Relaxed surfaces of Ba3Zr2S7 (C2/m)

Miller indices refer to the conventional cell with roughly a = 15.5 Å, b = 7.0 Å, c = 12.8 Å, beta = 114.3°. A slab's termination, or an adsorbate's site, needn't be the most stable one. Unless it was free, the lattice is the bulk crystal's, which may come from another functional.

A (100) slab (12 Ba, 28 S and 8 Zr atoms), relaxed in r2SCAN+rVV10:
48
Lattice="6.9706 0 0 0 12.2977 0 0 0 30.3837" pbc="T T F"
S 3.485 4.61 7.822
Ba 0 4.487 8.4
S 0 7.568 9.044
Ba 3.485 7.501 9.505
S 1.709 1.687 9.863
S 5.262 1.687 9.863
Zr 3.485 3.497 9.949
S 3.485 10.7 10.145
Ba 0 10.717 10.508
S 1.761 5.077 10.913
S 5.209 5.077 10.913
Zr 3.485 0.595 11.348
Zr 0 6.765 11.523
S 1.725 8.439 12.066
S 5.245 8.439 12.066
Ba 0 2.737 12.442
S 3.485 2.736 12.764
Zr 3.485 10.024 12.884
S 1.747 11.856 13.032
S 5.224 11.856 13.032
Ba 3.485 5.943 13.589
S 0 5.861 13.922
Ba 0 9.452 14.887
S 3.485 8.926 15.028
S 0 1.786 15.356
Ba 3.485 1.26 15.497
S 3.485 4.851 16.461
Ba 0 4.769 16.794
S 1.739 11.154 17.352
S 5.232 11.154 17.352
Zr 0 0.688 17.5
S 0 7.976 17.62
Ba 3.485 7.975 17.942
S 1.76 2.273 18.318
S 5.211 2.273 18.318
Zr 3.485 3.947 18.861
Zr 0 10.117 19.036
S 1.724 5.635 19.471
S 5.247 5.635 19.471
Ba 3.485 12.293 19.876
S 0 0.012 20.239
Zr 0 7.215 20.435
S 1.776 9.025 20.521
S 5.194 9.025 20.521
Ba 0 3.211 20.878
S 3.485 3.144 21.34
Ba 3.485 6.225 21.984
S 0 6.102 22.561

A (113) slab (24 Ba, 56 S and 16 Zr atoms), relaxed in r2SCAN+rVV10 with the first 36 atoms held:
96
Lattice="8.6612 0 0 4.1886 23.844 0 0 0 28.3386" pbc="T T F"
Zr 8.979 2.926 11.931
Zr 10.503 12.341 12.015
S 4.025 13.301 12.261
Ba 9.558 20.351 12.401
S 1.25 0.766 12.725
S 2.918 3.803 12.707
S 2.085 9.904 12.743
S 7.323 8.178 12.755
S 8.179 17.274 12.751
Ba 5.746 5.087 12.953
Ba 6.828 14.322 12.963
S 12.398 21.46 12.972
Zr 8.339 10.427 13.514
Zr 6.102 22.349 13.514
Ba 1.188 6.533 14.066
Ba 10.931 15.767 14.076
S 8.468 23.238 14.056
S 8.499 3.58 14.278
S 5.931 10.951 14.285
S 9.354 12.676 14.273
S 5.098 17.052 14.322
S 6.766 20.089 14.304
Ba 7.119 0.504 14.628
S 3.991 7.553 14.767
Zr 6.174 8.513 15.014
Zr 7.698 17.929 15.098
S 9.881 18.889 15.344
Ba 2.565 2.094 15.483
S 7.107 6.353 15.808
S 8.774 9.39 15.79
S 4.518 13.765 15.838
S 7.941 15.491 15.826
S 5.374 22.862 15.834
Ba 2.941 10.674 16.035
Ba 4.023 19.909 16.046
S 5.404 3.204 16.055
S 9.835 16.031 8.116
S 2.07 6.049 8.245
S 6.719 23.551 8.192
Ba 10.977 19.185 8.337
S 3.676 9.236 8.386
Ba 7.836 4.683 8.522
S 5.065 20.345 8.722
S 6.795 7.494 8.807
Ba 8.364 13.351 8.846
Zr 4.381 7.064 8.896
Zr 7.342 21.419 8.94
S 9.863 21.907 9.36
S 4.89 4.344 9.492
S 8.104 18.943 9.476
S 1.409 2.63 9.645
S 2.24 11.922 9.596
Ba 3.564 14.906 9.711
Ba 9.602 8.632 9.932
S 6.543 15.615 10.013
Ba 4.059 23.11 10.084
Zr 8.827 16.769 10.269
Zr 2.634 4.737 10.359
Ba 3.932 0.949 10.834
S 11.249 17.683 11.048
Ba 4.95 10.057 11.227
S 7.82 11.451 11.236
S 8.815 5.413 11.277
S 3.604 7.055 11.258
S 6.912 21.781 11.27
S 6.822 1.955 11.438
S 9.561 14.586 11.427
Ba 5.5 18.781 11.535
Zr 5.52 16.146 16.677
Zr 7.826 4.132 16.777
S 1.492 5.046 16.993
Ba 8.047 21.314 17.034
Ba 7.238 12.376 17.067
S 8.526 1.78 17.342
S 10.878 22.535 17.258
S 5.855 9.397 17.36
S 6.605 18.326 17.357
Ba 4.358 6.043 17.597
S 3.238 16.506 17.609
S 10.053 13.417 18.178
Zr 3.712 13.999 18.16
Zr 4.95 23.53 18.268
Ba 8.28 7.528 18.542
S 3.047 0.276 18.555
S 2.544 8.623 18.594
Ba 8.973 16.598 18.618
S 6.109 14.95 18.784
S 5.003 20.975 18.83
Ba 5.826 1.674 18.873
S 6.89 4.655 18.961
S 4.64 12.003 19.343
Zr 4.586 9.535 19.41
S 9.722 19.761 19.436
Zr 11.366 21.48 19.369
S 12.013 23.64 20.364
S 5.882 8.004 20.589
